Relaxed structures: P-3m1 MgI2(0001) on R-3m Bi2GeTe4(0001)

1 cell of MgI2(0001) on 1 of Bi2GeTe4(0001), with [2-1-10] along [1-210]; the film is strained by +4.3% and +4.3% in the plane and −2.4% along its normal. The learned potential PET-MAD placed the film on the substrate, for up to three pairs of terminations. DFT then relaxed up to 6 Å on each side of the interface, with the rest of the substrate held and the rest of the film rigid, and the same atoms of each slab alone.

The interface (4 Bi, 2 Ge, 6 I, 3 Mg and 8 Te atoms), relaxed in r2SCAN+rVV10:
23
Lattice="4.3326 0 0 -2.1663 3.7521 0 0 0 60.48" pbc="T T F"
Te 2.169 1.252 7.719
Bi 0.006 0.002 9.462
Te 0.002 2.503 11.57
Ge 2.166 1.251 13.207
Te 0 0 14.854
Bi 0 2.501 16.947
Te 2.166 1.251 18.692
Te 0 0 21.814
Bi 0 2.501 23.559
Te 2.166 1.251 25.652
Ge 0 0 27.299
Te 0.012 2.496 28.956
Bi 2.162 1.254 31.042
Te -2.156 3.748 32.782
I -0.011 2.514 36.16
Mg 4.323 0.012 37.765
I 2.158 1.261 39.369
I -0.012 2.507 42.852
Mg 4.32 0.005 44.459
I 2.154 1.257 46.067
I -0.017 2.505 49.571
Mg 4.315 0.001 51.175
I 2.15 1.255 52.774

The strained slab of P-3m1 MgI2(0001) alone (6 I and 3 Mg atoms), relaxed in r2SCAN+rVV10:
9
Lattice="4.3326 0 0 -2.1663 3.7521 0 0 0 30.24" pbc="T T F"
I -0.015 2.506 6.806
Mg 4.318 0.005 8.402
I 2.151 1.253 10.007
I -0.013 2.507 13.513
Mg 4.32 0.006 15.12
I 2.153 1.257 16.727
I -0.017 2.505 20.231
Mg 4.314 0.001 21.836
I 2.15 1.255 23.434
